Relaxed structures from a DFT study of an adlayer of atomic I on Al/Rh-terminated RhAl(110)

They can include metastable forms and reference structures, such as a clean host or a free molecule. Learned potentials proposed many of the starting structures, and made any amorphous part.

A slab (Al32I8Rh32), relaxed in rev-vdW-DF2 with the first 32 atoms held:
72
Lattice="10.3569 0 0 -3.4523 9.7646 0 0 0 22.5" pbc="T T F"
Rh 0.863 1.221 6
Al 3.452 1.221 6
Rh 6.042 1.221 6
Al 8.631 1.221 6
Al 0 3.662 6
Rh 2.589 3.662 6
Al 5.178 3.662 6
Rh 7.768 3.662 6
Rh -0.863 6.103 6
Al 1.726 6.103 6
Rh 4.315 6.103 6
Al 6.905 6.103 6
Al -1.726 8.544 6
Rh 0.863 8.544 6
Al 3.452 8.544 6
Rh 6.042 8.544 6
Al 0 0 8.114
Rh 2.589 0 8.114
Al 5.178 0 8.114
Rh 7.768 0 8.114
Rh -0.863 2.441 8.114
Al 1.726 2.441 8.114
Rh 4.315 2.441 8.114
Al 6.905 2.441 8.114
Al -1.726 4.882 8.114
Rh 0.863 4.882 8.114
Al 3.452 4.882 8.114
Rh 6.042 4.882 8.114
Rh -2.589 7.324 8.114
Al 0 7.324 8.114
Rh 2.589 7.324 8.114
Al 5.179 7.324 8.114
Rh 0.863 1.221 10.202
Al 3.444 1.227 10.248
Rh 6.042 1.22 10.202
Al 8.64 1.214 10.248
Al -0.009 3.668 10.248
Rh 2.589 3.661 10.202
Al 5.187 3.656 10.248
Rh 7.767 3.662 10.202
Rh -0.863 6.102 10.202
Al 1.735 6.097 10.248
Rh 4.315 6.103 10.202
Al 6.896 6.109 10.248
Al -1.717 8.538 10.248
Rh 0.863 8.544 10.202
Rh 6.042 8.543 10.202
Al 3.444 8.55 10.248
Rh 2.59 0.001 12.293
Al 5.137 0.03 12.32
Rh 7.768 0.002 12.293
Rh -0.863 2.442 12.293
Rh 4.316 2.443 12.293
Al 6.948 2.412 12.318
Al 1.684 2.472 12.32
Rh 0.864 4.884 12.293
Al 3.495 4.853 12.318
Rh 6.042 4.883 12.293
Al 8.589 4.913 12.319
Rh -2.589 7.325 12.293
Al 0.043 7.294 12.318
Rh 2.59 7.324 12.293
Al 5.137 7.354 12.32
Al -3.409 9.735 12.319
I 9.436 0.637 14.69
I 2.638 1.781 14.69
I 5.983 3.077 14.689
I -0.814 4.223 14.69
I 2.532 5.517 14.689
I 6.091 6.664 14.69
I -0.921 7.96 14.689
I 2.638 9.104 14.69

A slab (Al32I8Rh32), relaxed in rev-vdW-DF2 with the first 32 atoms held:
72
Lattice="10.3569 0 0 -3.4523 9.7646 0 0 0 22.5" pbc="T T F"
Rh 0.863 1.221 6
Al 3.452 1.221 6
Rh 6.042 1.221 6
Al 8.631 1.221 6
Al 0 3.662 6
Rh 2.589 3.662 6
Al 5.178 3.662 6
Rh 7.768 3.662 6
Rh -0.863 6.103 6
Al 1.726 6.103 6
Rh 4.315 6.103 6
Al 6.905 6.103 6
Al -1.726 8.544 6
Rh 0.863 8.544 6
Al 3.452 8.544 6
Rh 6.042 8.544 6
Al 0 0 8.114
Rh 2.589 0 8.114
Al 5.178 0 8.114
Rh 7.768 0 8.114
Rh -0.863 2.441 8.114
Al 1.726 2.441 8.114
Rh 4.315 2.441 8.114
Al 6.905 2.441 8.114
Al -1.726 4.882 8.114
Rh 0.863 4.882 8.114
Al 3.452 4.882 8.114
Rh 6.042 4.882 8.114
Rh -2.589 7.324 8.114
Al 0 7.324 8.114
Rh 2.589 7.324 8.114
Al 5.179 7.324 8.114
Rh 0.884 1.21 10.204
Al 3.445 1.222 10.234
Rh 6.024 1.237 10.204
Al 8.634 1.214 10.234
Al -0.008 3.663 10.234
Rh 2.572 3.678 10.204
Al 5.182 3.655 10.234
Rh 7.788 3.651 10.204
Rh -0.88 6.119 10.204
Al 1.73 6.096 10.234
Rh 4.336 6.092 10.204
Al 6.897 6.104 10.234
Al -1.723 8.537 10.234
Rh 0.884 8.534 10.204
Al 3.444 8.546 10.234
Rh 6.024 8.56 10.204
Rh 4.307 2.405 12.246
Rh 9.462 2.421 12.245
Rh 0.854 4.846 12.246
Rh 6.01 4.862 12.245
Rh 2.557 7.304 12.245
Rh 7.759 7.287 12.246
Rh -0.895 9.745 12.245
Rh 4.306 9.729 12.246
Al 1.685 2.439 12.411
Al 6.916 2.402 12.412
Al 3.463 4.844 12.411
Al 8.59 4.88 12.41
Al 0.011 7.285 12.41
Al 5.137 7.321 12.409
Al 6.916 9.726 12.411
Al 1.685 9.762 12.41
I 9.857 1.245 14.74
I 3.061 2.388 14.741
I 6.404 3.686 14.741
I -0.393 4.83 14.74
I 2.951 6.127 14.74
I 6.512 7.271 14.74
I -0.501 8.568 14.74
I 3.061 9.712 14.74

A slab (Al32I9Rh32), relaxed in rev-vdW-DF2 with the first 32 atoms held:
73
Lattice="10.3569 0 0 -3.4523 9.7646 0 0 0 22.5" pbc="T T F"
Rh 0.863 1.221 6
Al 3.452 1.221 6
Rh 6.042 1.221 6
Al 8.631 1.221 6
Al 0 3.662 6
Rh 2.589 3.662 6
Al 5.178 3.662 6
Rh 7.768 3.662 6
Rh -0.863 6.103 6
Al 1.726 6.103 6
Rh 4.315 6.103 6
Al 6.905 6.103 6
Al -1.726 8.544 6
Rh 0.863 8.544 6
Al 3.452 8.544 6
Rh 6.042 8.544 6
Al 0 0 8.114
Rh 2.589 0 8.114
Al 5.178 0 8.114
Rh 7.768 0 8.114
Rh -0.863 2.441 8.114
Al 1.726 2.441 8.114
Rh 4.315 2.441 8.114
Al 6.905 2.441 8.114
Al -1.726 4.882 8.114
Rh 0.863 4.882 8.114
Al 3.452 4.882 8.114
Rh 6.042 4.882 8.114
Rh -2.589 7.324 8.114
Al 0 7.324 8.114
Rh 2.589 7.324 8.114
Al 5.179 7.324 8.114
Rh 0.868 1.221 10.206
Al 3.461 1.222 10.239
Rh 6.046 1.205 10.193
Al 8.643 1.212 10.244
Al 0.009 3.665 10.241
Rh 2.592 3.653 10.194
Al 5.189 3.658 10.215
Rh 7.783 3.661 10.194
Rh -0.86 6.103 10.205
Al 1.729 6.102 10.229
Rh 4.324 6.102 10.196
Al 6.905 6.091 10.238
Al -1.722 8.543 10.25
Rh 0.864 8.542 10.209
Al 3.453 8.535 10.243
Rh 6.044 8.539 10.204
Rh 4.41 2.437 12.228
Rh 6.081 4.8 12.233
Rh 0.944 4.863 12.245
Rh 2.637 7.255 12.247
Rh -0.777 2.411 12.253
Rh -2.543 7.237 12.257
Rh -0.773 9.749 12.262
Rh 4.378 9.693 12.254
Al 6.979 2.387 12.364
Al 3.473 4.867 12.383
Al -0.02 7.335 12.44
Al -3.412 9.738 12.422
Al 1.771 2.438 12.47
Al -1.698 4.864 12.471
Al 5.192 7.289 12.468
Al 1.747 9.75 12.474
I 4.792 3.889 14.621
I 1.379 6.348 14.628
I 6.713 0.13 14.764
I 2.07 0.9 14.787
I 9.014 3.39 14.772
I 6.758 7.359 14.761
I 3.974 6.65 17.598
I 5.57 9.102 17.875
I 0.285 1.755 18.032

A slab (Al32I9Rh32), relaxed in rev-vdW-DF2 with the first 32 atoms held:
73
Lattice="10.3569 0 0 -3.4523 9.7646 0 0 0 22.5" pbc="T T F"
Rh 0.863 1.221 6
Al 3.452 1.221 6
Rh 6.042 1.221 6
Al 8.631 1.221 6
Al 0 3.662 6
Rh 2.589 3.662 6
Al 5.178 3.662 6
Rh 7.768 3.662 6
Rh -0.863 6.103 6
Al 1.726 6.103 6
Rh 4.315 6.103 6
Al 6.905 6.103 6
Al -1.726 8.544 6
Rh 0.863 8.544 6
Al 3.452 8.544 6
Rh 6.042 8.544 6
Al 0 0 8.114
Rh 2.589 0 8.114
Al 5.178 0 8.114
Rh 7.768 0 8.114
Rh -0.863 2.441 8.114
Al 1.726 2.441 8.114
Rh 4.315 2.441 8.114
Al 6.905 2.441 8.114
Al -1.726 4.882 8.114
Rh 0.863 4.882 8.114
Al 3.452 4.882 8.114
Rh 6.042 4.882 8.114
Rh -2.589 7.324 8.114
Al 0 7.324 8.114
Rh 2.589 7.324 8.114
Al 5.179 7.324 8.114
Rh 0.866 1.214 10.203
Rh 6.04 1.219 10.21
Al 8.632 1.212 10.241
Rh 7.772 3.646 10.194
Al 0.012 3.655 10.243
Rh 2.593 3.662 10.206
Al 5.185 3.663 10.237
Rh -0.845 6.102 10.192
Al 1.736 6.107 10.244
Rh 4.317 6.095 10.193
Al 6.914 6.096 10.213
Al -1.725 8.532 10.236
Rh 0.867 8.544 10.207
Al 3.454 8.542 10.23
Rh 6.052 8.544 10.195
Al 3.456 1.219 10.251
Rh -0.796 2.369 12.25
Rh 6.127 4.876 12.224
Rh -2.548 7.234 12.227
Rh 2.672 7.303 12.249
Rh 4.366 9.695 12.244
Rh 4.403 2.426 12.263
Rh 0.947 4.855 12.255
Rh -0.82 9.68 12.257
Al 5.158 0.012 12.444
Al 1.763 2.414 12.421
Al -1.657 4.828 12.368
Al 5.202 7.309 12.382
Al 6.923 2.424 12.467
Al 3.492 4.88 12.473
Al 0.026 7.306 12.475
Al -3.438 9.727 12.473
I 6.528 6.339 14.615
I 3.113 8.817 14.629
I 8.426 2.608 14.744
I 1.557 0.028 14.768
I 3.811 3.338 14.788
I 0.417 5.846 14.78
I 0.684 2.963 17.635
I 9.745 0.336 17.803
I 5.022 7.465 17.905

A slab (Al32I9Rh32), relaxed in rev-vdW-DF2 with the first 32 atoms held:
73
Lattice="10.3569 0 0 -3.4523 9.7646 0 0 0 22.5" pbc="T T F"
Rh 0.863 1.221 6
Al 3.452 1.221 6
Rh 6.042 1.221 6
Al 8.631 1.221 6
Al 0 3.662 6
Rh 2.589 3.662 6
Al 5.178 3.662 6
Rh 7.768 3.662 6
Rh -0.863 6.103 6
Al 1.726 6.103 6
Rh 4.315 6.103 6
Al 6.905 6.103 6
Al -1.726 8.544 6
Rh 0.863 8.544 6
Al 3.452 8.544 6
Rh 6.042 8.544 6
Al 0 0 8.114
Rh 2.589 0 8.114
Al 5.178 0 8.114
Rh 7.768 0 8.114
Rh -0.863 2.441 8.114
Al 1.726 2.441 8.114
Rh 4.315 2.441 8.114
Al 6.905 2.441 8.114
Al -1.726 4.882 8.114
Rh 0.863 4.882 8.114
Al 3.452 4.882 8.114
Rh 6.042 4.882 8.114
Rh -2.589 7.324 8.114
Al 0 7.324 8.114
Rh 2.589 7.324 8.114
Al 5.179 7.324 8.114
Rh 0.848 1.231 10.22
Al 3.421 1.234 10.232
Rh 6.047 1.222 10.195
Rh 7.792 3.644 10.198
Rh 2.567 3.674 10.204
Al 5.179 3.672 10.208
Rh -0.862 6.098 10.194
Al 1.725 6.098 10.232
Rh 4.326 6.096 10.196
Al 6.895 6.099 10.208
Rh 0.862 8.545 10.204
Al 3.457 8.547 10.232
Al -1.749 8.569 10.232
Rh 6.023 8.56 10.204
Al 8.658 1.209 10.268
Al 0.02 3.64 10.268
Rh 2.492 0.069 12.248
Rh 4.282 2.502 12.207
Rh 6.035 4.887 12.243
Rh 2.56 7.344 12.23
Rh 7.7 7.334 12.207
Rh 7.753 0.006 12.318
Al 6.937 2.432 12.319
Al -1.708 4.857 12.319
Rh 0.852 4.895 12.317
Al 5.147 0.026 12.351
Rh -0.821 2.413 12.37
Al 3.418 4.899 12.372
Al -0.036 7.345 12.352
Al 5.151 7.349 12.371
Al 1.768 2.459 12.877
Al 6.903 9.722 12.866
I 5.37 3.177 14.556
I 7.418 6.091 14.559
I 0.183 9.027 14.627
I 3.629 6.584 14.775
I 7.263 0.212 14.955
I 9.088 2.732 15.014
I 0.489 5.293 14.955
I 2.265 2.395 15.764
I -3.223 9.278 15.769

A slab (Al32I9Rh32), relaxed in rev-vdW-DF2 with the first 32 atoms held:
73
Lattice="10.3569 0 0 -3.4523 9.7646 0 0 0 22.5" pbc="T T F"
Rh 0.863 1.221 6
Al 3.452 1.221 6
Rh 6.042 1.221 6
Al 8.631 1.221 6
Al 0 3.662 6
Rh 2.589 3.662 6
Al 5.178 3.662 6
Rh 7.768 3.662 6
Rh -0.863 6.103 6
Al 1.726 6.103 6
Rh 4.315 6.103 6
Al 6.905 6.103 6
Al -1.726 8.544 6
Rh 0.863 8.544 6
Al 3.452 8.544 6
Rh 6.042 8.544 6
Al 0 0 8.114
Rh 2.589 0 8.114
Al 5.178 0 8.114
Rh 7.768 0 8.114
Rh -0.863 2.441 8.114
Al 1.726 2.441 8.114
Rh 4.315 2.441 8.114
Al 6.905 2.441 8.114
Al -1.726 4.882 8.114
Rh 0.863 4.882 8.114
Al 3.452 4.882 8.114
Rh 6.042 4.882 8.114
Rh -2.589 7.324 8.114
Al 0 7.324 8.114
Rh 2.589 7.324 8.114
Al 5.179 7.324 8.114
Rh 0.863 1.223 10.225
Al 3.436 1.23 10.233
Rh 6.058 1.207 10.203
Al 0.015 3.649 10.235
Rh 2.581 3.65 10.182
Al 5.18 3.66 10.193
Rh 7.786 3.651 10.203
Rh -0.881 6.114 10.202
Al 1.725 6.104 10.191
Rh 4.324 6.114 10.182
Al 6.89 6.115 10.233
Al 3.469 8.535 10.234
Rh 6.039 8.543 10.224
Rh 0.847 8.557 10.202
Al 8.665 1.196 10.261
Al -1.761 8.569 10.258
Rh 4.316 2.489 12.21
Rh 0.908 4.9 12.209
Rh 5.997 4.865 12.209
Rh 2.587 7.275 12.208
Rh 2.567 0.069 12.285
Rh -0.795 2.448 12.293
Al 6.972 2.394 12.333
Al 3.453 4.882 12.297
Rh 7.695 7.322 12.284
Al -0.066 7.37 12.332
Rh 4.332 9.698 12.292
Al -1.723 4.883 12.399
Al 1.726 9.763 12.399
Al 0 -0.001 12.784
Al 1.772 2.507 12.82
Al 5.132 7.258 12.817
I 5.505 3.429 14.5
I 1.42 6.318 14.499
I 6.999 0.096 14.826
I 9.149 3.125 14.829
I -2.224 6.592 14.804
I -0.061 9.661 14.807
I 2.163 3.041 15.688
I 4.758 6.712 15.684
I -3.436 9.746 15.796
